Relaxed point defects in ScNi4Si (Cccm)

Each is one defect in a periodic cell, named by the atoms that it adds and removes. Nearby atoms may have rearranged, and its site needn't be the most stable one. Unless it was free, the lattice is the bulk crystal's, which may come from another functional.

One interstitial C atom (CNi8Sc2Si2), relaxed in r2SCAN with the lattice free:
13
Lattice="-4.6114 -0.1216 0.004 -2.1957 4.0124 -0.0738 -4.6063 0.0248 -8.0579" pbc="T T T"
Si -8.041 1.974 -8.071
Ni -5.739 2.047 -8.059
Ni -6.948 -0.035 -7.979
Sc -4.635 0.067 -6.357
Ni -6.896 1.416 -6.006
Ni -9.184 2.614 -5.987
Ni -3.799 1.278 -4.095
Si -6.024 2.243 -4.071
Ni -8.162 3.794 -4.087
C -5.208 3.914 -3.245
Ni -2.302 1.28 -2.075
Ni -4.583 2.568 -2.094
Sc -6.867 3.881 -1.653
